Relaxed structures: Fd-3m MgCu2(111) on P63/mmc Mg(0001)

4 cells of MgCu2(111) on 9 of Mg(0001), with [1-10] along [11-20]; the film is strained by −4.0% and −4.0% in the plane and +2.7% along its normal. The learned potential PET-MAD placed the film on the substrate, for up to three pairs of terminations. DFT then relaxed up to 6 Å on each side of the interface, with the rest of the substrate held and the rest of the film rigid, and the same atoms of each slab alone.

The interface (48 Cu and 69 Mg atoms), relaxed in r2SCAN+rVV10:
117
Lattice="9.4253 0 0 -4.7126 8.1625 0 0 0 38.4" pbc="T T F"
Mg 1.571 0.907 7.564
Mg 4.713 0.907 7.564
Mg 7.855 0.907 7.564
Mg 0 3.628 7.564
Mg 3.142 3.628 7.564
Mg 6.284 3.628 7.564
Mg -1.571 6.349 7.564
Mg 1.571 6.349 7.564
Mg 4.713 6.349 7.564
Mg 0.001 1.813 10.181
Mg 3.143 1.813 10.181
Mg 6.285 1.813 10.181
Mg -1.57 4.534 10.181
Mg 1.572 4.534 10.181
Mg 4.714 4.534 10.181
Mg -3.14 7.255 10.181
Mg 0.001 7.255 10.181
Mg 3.143 7.255 10.181
Mg 1.571 0.907 12.778
Mg 4.713 0.907 12.778
Mg 7.854 0.907 12.778
Mg 0 3.628 12.778
Mg 3.142 3.628 12.778
Mg 6.284 3.628 12.778
Mg -1.571 6.349 12.778
Mg 1.571 6.349 12.778
Mg 4.713 6.349 12.778
Mg 3.138 1.789 15.303
Mg -1.574 4.505 15.288
Mg 1.55 4.543 15.306
Mg 4.729 4.546 15.304
Mg -3.17 7.268 15.286
Mg 0.021 7.268 15.288
Mg -0.018 1.801 15.413
Mg 6.302 1.8 15.406
Mg 3.141 7.273 15.414
Mg 3.13 3.627 17.723
Mg -1.582 6.348 17.678
Mg 1.608 0.894 17.92
Mg 4.668 0.904 17.909
Mg 0.006 3.666 17.926
Mg 6.257 3.659 17.91
Mg 1.534 6.313 17.925
Mg 4.735 6.315 17.921
Mg 7.841 0.906 18.532
Cu -1.589 4.954 19.922
Cu -2.8 7.048 19.924
Cu -0.381 7.043 19.923
Cu 1.918 2.941 19.986
Cu 4.319 2.936 19.989
Cu 3.117 5.014 19.986
Cu 0.699 0.898 20.275
Cu 5.538 0.893 20.279
Cu -0.457 2.905 20.291
Cu 6.697 2.901 20.278
Cu 1.96 7.088 20.291
Cu 4.276 7.091 20.279
Mg 3.118 0.9 21.4
Mg 0.754 4.995 21.42
Mg 5.482 4.993 21.401
Mg 7.829 0.91 21.771
Cu -1.593 6.348 22.033
Cu 0.831 2.298 22.217
Cu 5.417 2.302 22.214
Cu 3.127 6.274 22.217
Mg 3.126 3.624 22.651
Mg -1.583 3.671 22.716
Mg -3.901 7.681 22.706
Mg 0.73 7.679 22.716
Cu -0.401 1.583 24.244
Cu 6.652 1.588 24.241
Cu -2.767 5.666 24.184
Cu -0.414 5.666 24.186
Cu -1.59 7.704 24.185
Cu 3.128 7.697 24.244
Cu 1.953 1.583 24.25
Cu 4.295 1.585 24.25
Cu 0.772 3.627 24.251
Cu 5.475 3.629 24.25
Cu 1.944 5.657 24.25
Cu 4.306 5.659 24.251
Mg -1.589 3.623 25.776
Mg 3.124 3.623 25.776
Mg -3.945 7.705 25.776
Mg 0.767 7.705 25.776
Cu 3.123 0.902 26.285
Cu 7.836 0.902 26.285
Cu 0.767 4.983 26.285
Cu 5.479 4.983 26.285
Mg 0.766 2.261 26.804
Mg 5.479 2.261 26.804
Mg -1.59 6.342 26.804
Mg 3.123 6.342 26.804
Cu 1.941 0.217 28.319
Cu 4.297 0.22 28.325
Cu 6.653 0.217 28.319
Cu 9.009 0.22 28.325
Cu 3.118 2.259 28.326
Cu 7.83 2.259 28.326
Cu -0.416 4.299 28.319
Cu 1.94 4.301 28.325
Cu 4.297 4.299 28.319
Cu 6.653 4.301 28.325
Cu 0.762 6.34 28.326
Cu 5.474 6.34 28.326
Mg 0.765 2.26 29.824
Mg 5.478 2.26 29.824
Mg -1.591 6.341 29.824
Mg 3.122 6.341 29.824
Cu -1.589 3.623 30.366
Cu 3.123 3.623 30.366
Cu -3.946 7.705 30.366
Cu 0.767 7.705 30.366
Mg 3.122 0.902 30.918
Mg 7.834 0.902 30.918
Mg 0.765 4.983 30.918
Mg 5.478 4.983 30.918

The strained slab of Fd-3m MgCu2(111) alone (48 Cu and 24 Mg atoms), relaxed in r2SCAN+rVV10:
72
Lattice="9.4253 0 0 -4.7126 8.1625 0 0 0 24" pbc="T T F"
Cu 0.761 0.896 6.647
Cu 5.474 0.896 6.647
Cu 1.948 2.951 6.647
Cu 6.661 2.951 6.647
Cu -1.595 4.977 6.647
Cu 3.118 4.977 6.647
Cu -0.408 7.033 6.647
Cu 4.304 7.033 6.647
Cu -0.429 2.953 6.659
Cu 4.284 2.953 6.659
Cu -2.785 7.035 6.659
Cu 1.927 7.035 6.659
Mg 3.117 0.906 7.974
Mg 7.829 0.906 7.974
Mg 0.76 4.987 7.974
Mg 5.473 4.987 7.974
Cu 0.758 2.268 8.63
Cu 5.47 2.268 8.63
Cu -1.599 6.349 8.63
Cu 3.114 6.349 8.63
Mg -1.586 3.621 9.153
Mg 3.126 3.621 9.153
Mg -3.943 7.703 9.153
Mg 0.77 7.703 9.153
Cu -0.411 1.581 10.662
Cu 1.945 1.582 10.661
Cu 4.302 1.581 10.662
Cu 6.658 1.582 10.661
Cu 0.769 3.624 10.661
Cu 5.481 3.624 10.661
Cu -2.767 5.662 10.662
Cu -0.411 5.663 10.661
Cu 1.945 5.662 10.662
Cu 4.302 5.663 10.661
Cu -1.588 7.705 10.661
Cu 3.125 7.705 10.661
Mg -1.596 3.626 12.191
Mg 3.117 3.626 12.191
Mg -3.952 7.708 12.191
Mg 0.761 7.708 12.191
Cu 3.116 0.905 12.7
Cu 7.829 0.905 12.7
Cu 0.76 4.986 12.7
Cu 5.473 4.986 12.7
Mg 0.759 2.264 13.219
Mg 5.472 2.264 13.219
Mg -1.597 6.345 13.219
Mg 3.116 6.345 13.219
Cu 1.934 0.22 14.734
Cu 4.29 0.222 14.74
Cu 6.647 0.22 14.734
Cu 9.002 0.222 14.74
Cu 3.111 2.261 14.741
Cu 7.824 2.261 14.741
Cu -0.422 4.302 14.734
Cu 1.934 4.304 14.74
Cu 4.29 4.302 14.734
Cu 6.646 4.304 14.74
Cu 0.755 6.343 14.741
Cu 5.467 6.343 14.741
Mg 0.758 2.263 16.239
Mg 5.471 2.263 16.239
Mg -1.598 6.344 16.239
Mg 3.115 6.344 16.239
Cu -1.596 3.626 16.781
Cu 3.116 3.626 16.781
Cu -3.953 7.708 16.781
Cu 0.76 7.708 16.781
Mg 3.115 0.905 17.333
Mg 7.827 0.905 17.333
Mg 0.758 4.986 17.333
Mg 5.471 4.986 17.333

The interface (48 Cu and 69 Mg atoms), relaxed in r2SCAN+rVV10:
117
Lattice="9.4253 0 0 -4.7126 8.1625 0 0 0 38.4" pbc="T T F"
Mg 1.571 0.907 7.661
Mg 4.713 0.907 7.661
Mg 7.855 0.907 7.661
Mg 0 3.628 7.661
Mg 3.142 3.628 7.661
Mg 6.284 3.628 7.661
Mg -1.571 6.349 7.661
Mg 1.571 6.349 7.661
Mg 4.713 6.349 7.661
Mg 0.001 1.813 10.277
Mg 3.143 1.813 10.277
Mg 6.285 1.813 10.277
Mg -1.57 4.534 10.277
Mg 1.572 4.534 10.277
Mg 4.714 4.534 10.277
Mg -3.14 7.255 10.277
Mg 0.001 7.255 10.277
Mg 3.143 7.255 10.277
Mg 1.571 0.907 12.874
Mg 4.713 0.907 12.874
Mg 7.854 0.907 12.874
Mg 0 3.628 12.874
Mg 3.142 3.628 12.874
Mg 6.284 3.628 12.874
Mg -1.571 6.349 12.874
Mg 1.571 6.349 12.874
Mg 4.713 6.349 12.874
Mg 3.143 1.737 15.318
Mg 1.512 4.565 15.309
Mg 4.772 4.563 15.304
Mg 0.005 1.808 15.484
Mg 6.279 1.806 15.482
Mg -1.567 4.546 15.521
Mg -3.123 7.242 15.53
Mg -0.012 7.239 15.533
Mg 3.14 7.246 15.477
Mg 3.147 3.624 17.484
Mg 0.124 3.637 18.03
Mg 6.158 3.638 18.013
Mg 1.619 6.216 18.038
Mg 4.665 6.208 18.018
Mg 7.847 0.899 18.11
Mg 1.652 0.995 18.06
Mg 4.636 0.992 18.062
Mg -1.571 6.332 18.397
Mg 3.116 3.516 20.233
Cu 3.119 0.754 20.439
Mg -1.591 3.548 20.352
Cu 0.718 4.936 20.431
Cu 5.516 4.936 20.421
Mg -3.929 7.617 20.374
Mg 0.741 7.615 20.378
Cu 7.828 0.802 20.675
Mg 0.765 2.178 21.169
Mg 5.476 2.181 21.168
Mg 3.123 6.243 21.157
Mg -1.595 6.249 21.39
Cu 3.118 2.168 22.62
Cu 1.94 4.215 22.615
Cu 4.3 4.215 22.611
Cu 1.946 0.148 22.706
Cu 4.291 0.146 22.704
Cu 6.656 0.134 22.735
Cu 9.007 0.13 22.734
Cu 7.833 2.167 22.725
Cu -0.399 4.21 22.691
Cu 6.638 4.207 22.686
Cu 0.773 6.24 22.699
Cu 5.464 6.239 22.701
Mg 0.764 2.181 24.218
Mg 5.462 2.179 24.214
Mg 3.112 6.245 24.215
Mg -1.6 6.255 24.285
Cu 3.12 3.532 24.714
Cu -1.596 3.538 24.752
Cu -3.944 7.607 24.759
Cu 0.756 7.609 24.757
Mg 3.119 0.821 25.275
Mg 7.832 0.809 25.284
Mg 0.773 4.885 25.274
Mg 5.466 4.885 25.273
Cu 0.755 0.813 26.807
Cu 5.468 0.813 26.807
Cu -0.425 2.855 26.807
Cu 1.934 2.857 26.808
Cu 4.288 2.855 26.807
Cu 6.647 2.857 26.808
Cu -1.601 4.895 26.807
Cu 3.112 4.895 26.807
Cu -2.781 6.936 26.807
Cu -0.422 6.938 26.808
Cu 1.932 6.936 26.807
Cu 4.291 6.938 26.808
Mg 3.11 0.812 28.292
Mg 7.823 0.812 28.292
Mg 0.754 4.894 28.292
Mg 5.467 4.894 28.292
Cu 0.753 2.175 28.829
Cu 5.466 2.175 28.829
Cu -1.603 6.256 28.829
Cu 3.11 6.256 28.829
Mg -1.604 3.533 29.456
Mg 3.109 3.533 29.456
Mg -3.96 7.615 29.456
Mg 0.753 7.615 29.456
Cu -0.435 1.487 30.811
Cu 1.94 1.488 30.811
Cu 4.277 1.487 30.811
Cu 6.653 1.488 30.811
Cu 0.75 3.546 30.811
Cu 5.463 3.546 30.811
Cu -2.792 5.568 30.811
Cu -0.416 5.57 30.811
Cu 1.921 5.568 30.811
Cu 4.297 5.57 30.811
Cu -1.606 7.627 30.811
Cu 3.107 7.627 30.811

The strained slab of Fd-3m MgCu2(111) alone (48 Cu and 24 Mg atoms), relaxed in r2SCAN+rVV10:
72
Lattice="9.4253 0 0 -4.7126 8.1625 0 0 0 24" pbc="T T F"
Mg -1.594 3.52 6.602
Mg 3.118 3.52 6.605
Mg -3.95 7.6 6.601
Mg 0.762 7.6 6.601
Cu 3.119 0.798 7.176
Cu 7.831 0.799 7.175
Cu 0.763 4.88 7.176
Cu 5.476 4.881 7.176
Mg 0.762 2.158 7.723
Mg 5.476 2.158 7.723
Mg -1.594 6.24 7.723
Mg 3.119 6.241 7.723
Cu 1.938 0.119 9.232
Cu 4.296 0.119 9.233
Cu 6.65 0.12 9.233
Cu 9.008 0.119 9.233
Cu 3.116 2.161 9.233
Cu 7.829 2.161 9.233
Cu -0.419 4.201 9.232
Cu 1.939 4.2 9.233
Cu 4.293 4.201 9.23
Cu 6.652 4.2 9.234
Cu 0.76 6.242 9.233
Cu 5.472 6.242 9.234
Mg 0.76 2.161 10.758
Mg 5.473 2.161 10.758
Mg -1.596 6.242 10.759
Mg 3.117 6.242 10.758
Cu -1.595 3.521 11.287
Cu 3.118 3.522 11.286
Cu -3.951 7.603 11.287
Cu 0.761 7.602 11.287
Mg 3.119 0.8 11.811
Mg 7.831 0.8 11.811
Mg 0.762 4.881 11.811
Mg 5.475 4.881 11.811
Cu 0.758 0.803 13.33
Cu 5.471 0.803 13.33
Cu -0.422 2.845 13.331
Cu 1.937 2.847 13.332
Cu 4.291 2.845 13.331
Cu 6.649 2.847 13.332
Cu -1.598 4.885 13.33
Cu 3.114 4.885 13.33
Cu -2.778 6.926 13.331
Cu -0.419 6.928 13.332
Cu 1.934 6.926 13.331
Cu 4.293 6.928 13.332
Mg 3.113 0.802 14.816
Mg 7.826 0.802 14.816
Mg 0.757 4.884 14.816
Mg 5.469 4.884 14.816
Cu 0.756 2.165 15.352
Cu 5.469 2.165 15.352
Cu -1.6 6.246 15.352
Cu 3.112 6.246 15.352
Mg -1.601 3.524 15.98
Mg 3.112 3.524 15.98
Mg -3.957 7.605 15.98
Mg 0.755 7.605 15.98
Cu -0.433 1.477 17.335
Cu 1.943 1.478 17.334
Cu 4.28 1.477 17.335
Cu 6.656 1.478 17.334
Cu 0.753 3.536 17.335
Cu 5.466 3.536 17.335
Cu -2.789 5.558 17.335
Cu -0.413 5.56 17.334
Cu 1.924 5.558 17.335
Cu 4.299 5.56 17.334
Cu -1.603 7.618 17.335
Cu 3.109 7.618 17.335

The interface (48 Cu and 69 Mg atoms), relaxed in r2SCAN+rVV10:
117
Lattice="9.4253 0 0 -4.7126 8.1625 0 0 0 38.4" pbc="T T F"
Mg 1.571 0.907 7.2
Mg 4.713 0.907 7.2
Mg 7.855 0.907 7.2
Mg 0 3.628 7.2
Mg 3.142 3.628 7.2
Mg 6.284 3.628 7.2
Mg -1.571 6.349 7.2
Mg 1.571 6.349 7.2
Mg 4.713 6.349 7.2
Mg 0.001 1.813 9.816
Mg 3.143 1.813 9.816
Mg 6.285 1.813 9.816
Mg -1.57 4.534 9.816
Mg 1.572 4.534 9.816
Mg 4.714 4.534 9.816
Mg -3.14 7.255 9.816
Mg 0.001 7.255 9.816
Mg 3.143 7.255 9.816
Mg 1.571 0.907 12.413
Mg 4.713 0.907 12.413
Mg 7.854 0.907 12.413
Mg 0 3.628 12.413
Mg 3.142 3.628 12.413
Mg 6.284 3.628 12.413
Mg -1.571 6.349 12.413
Mg 1.571 6.349 12.413
Mg 4.713 6.349 12.413
Mg 1.572 4.529 14.771
Mg 3.107 1.69 14.949
Mg 0.046 1.691 14.953
Mg -1.648 4.623 14.958
Mg 4.797 4.621 14.952
Mg -0.116 7.274 14.955
Mg 3.265 7.271 14.954
Mg 6.287 1.809 15.219
Mg -3.136 7.246 16.392
Mg 0.001 3.626 17.117
Mg 3.138 3.619 17.111
Mg 1.564 6.335 17.116
Mg 4.488 0.773 17.788
Mg 8.057 0.778 17.793
Mg 6.278 3.876 17.793
Mg 1.568 1.659 18.644
Mg -0.922 5.963 18.64
Mg 4.046 5.956 18.645
Mg -0.865 3.129 19.811
Mg 3.984 3.126 19.813
Mg -3.147 7.244 19.792
Mg 1.556 7.326 19.811
Cu 0.379 1.129 21.099
Cu 2.732 1.129 21.119
Cu 1.555 3.16 21.131
Cu -1.975 5.206 21.108
Cu 0.369 5.213 21.149
Cu 2.74 5.215 21.132
Cu 5.088 5.209 21.116
Cu -0.8 7.242 21.114
Cu 3.912 7.248 21.099
Cu 5.1 1.129 21.178
Cu 7.436 1.133 21.183
Cu 6.269 3.154 21.177
Mg -0.797 3.17 22.693
Mg 3.908 3.17 22.692
Mg -3.158 7.249 22.679
Mg 1.556 7.245 22.694
Cu 3.896 0.434 23.187
Cu 8.649 0.433 23.184
Cu 1.563 4.524 23.184
Cu 6.272 4.548 23.186
Mg 1.558 1.803 23.729
Mg 6.266 1.808 23.738
Mg -0.803 5.89 23.734
Mg 3.917 5.889 23.729
Cu -0.803 1.808 25.239
Cu 3.911 1.808 25.239
Cu -1.98 3.849 25.239
Cu 0.376 3.848 25.238
Cu 2.732 3.849 25.242
Cu 5.089 3.848 25.237
Cu -3.159 5.891 25.245
Cu 1.556 5.89 25.239
Cu -4.338 7.931 25.249
Cu -1.982 7.93 25.245
Cu 0.376 7.93 25.24
Cu 2.732 7.931 25.238
Mg 1.552 1.81 26.75
Mg 6.264 1.81 26.75
Mg -0.805 5.891 26.75
Mg 3.908 5.891 26.75
Cu -0.805 3.173 27.293
Cu 3.907 3.173 27.293
Cu -3.162 7.255 27.293
Cu 1.551 7.255 27.293
Mg 3.907 0.45 27.805
Mg 8.619 0.45 27.805
Mg 1.55 4.531 27.805
Mg 6.263 4.531 27.805
Cu 1.548 0.454 29.316
Cu 6.26 0.454 29.316
Cu 0.369 2.493 29.322
Cu 2.727 2.495 29.317
Cu 5.081 2.493 29.322
Cu 7.439 2.495 29.317
Cu -0.808 4.535 29.316
Cu 3.904 4.535 29.316
Cu -1.988 6.575 29.322
Cu 0.37 6.576 29.317
Cu 2.725 6.575 29.322
Cu 5.083 6.576 29.317
Mg 3.906 0.451 30.831
Mg 8.619 0.451 30.831
Mg 1.55 4.532 30.831
Mg 6.263 4.532 30.831
Cu 1.551 1.813 31.297
Cu 6.264 1.813 31.297
Cu -0.805 5.894 31.297
Cu 3.907 5.894 31.297

The strained slab of Fd-3m MgCu2(111) alone (48 Cu and 24 Mg atoms), relaxed in r2SCAN+rVV10:
72
Lattice="9.4253 0 0 -4.7126 8.1625 0 0 0 25.6" pbc="T T F"
Mg -0.799 3.169 7.046
Mg 3.914 3.169 7.046
Mg -3.155 7.25 7.046
Mg 1.558 7.25 7.046
Cu 0.389 1.134 8.394
Cu 2.723 1.136 8.403
Cu 5.102 1.134 8.394
Cu 7.436 1.136 8.403
Cu 1.558 3.159 8.394
Cu 6.27 3.159 8.394
Cu -1.967 5.215 8.394
Cu 0.367 5.218 8.403
Cu 2.746 5.215 8.394
Cu 5.079 5.218 8.403
Cu -0.799 7.24 8.394
Cu 3.914 7.24 8.394
Mg -0.8 3.169 9.947
Mg 3.913 3.169 9.947
Mg -3.156 7.251 9.947
Mg 1.557 7.251 9.947
Cu 3.92 0.445 10.439
Cu 8.633 0.445 10.439
Cu 1.564 4.526 10.439
Cu 6.277 4.526 10.439
Mg 1.565 1.804 10.994
Mg 6.277 1.804 10.994
Mg -0.792 5.886 10.994
Mg 3.921 5.886 10.994
Cu -0.794 1.806 12.501
Cu 3.919 1.806 12.501
Cu -1.973 3.847 12.502
Cu 0.385 3.847 12.5
Cu 2.739 3.847 12.502
Cu 5.097 3.847 12.5
Cu -3.15 5.887 12.501
Cu 1.562 5.887 12.501
Cu -4.33 7.929 12.502
Cu -1.972 7.928 12.5
Cu 0.383 7.929 12.502
Cu 2.741 7.928 12.5
Mg 1.56 1.806 14.003
Mg 6.273 1.806 14.003
Mg -0.796 5.888 14.003
Mg 3.917 5.888 14.003
Cu -0.797 3.17 14.546
Cu 3.916 3.17 14.546
Cu -3.153 7.252 14.546
Cu 1.56 7.252 14.546
Mg 3.916 0.447 15.057
Mg 8.628 0.447 15.057
Mg 1.559 4.528 15.057
Mg 6.272 4.528 15.057
Cu 1.557 0.451 16.568
Cu 6.269 0.451 16.568
Cu 0.377 2.49 16.575
Cu 2.735 2.492 16.57
Cu 5.09 2.49 16.575
Cu 7.448 2.492 16.57
Cu -0.8 4.532 16.568
Cu 3.913 4.532 16.568
Cu -1.979 6.572 16.575
Cu 0.379 6.573 16.57
Cu 2.734 6.572 16.575
Cu 5.092 6.573 16.57
Mg 3.915 0.448 18.083
Mg 8.628 0.448 18.083
Mg 1.559 4.529 18.083
Mg 6.271 4.529 18.083
Cu 1.56 1.81 18.549
Cu 6.272 1.81 18.549
Cu -0.797 5.891 18.549
Cu 3.916 5.891 18.549
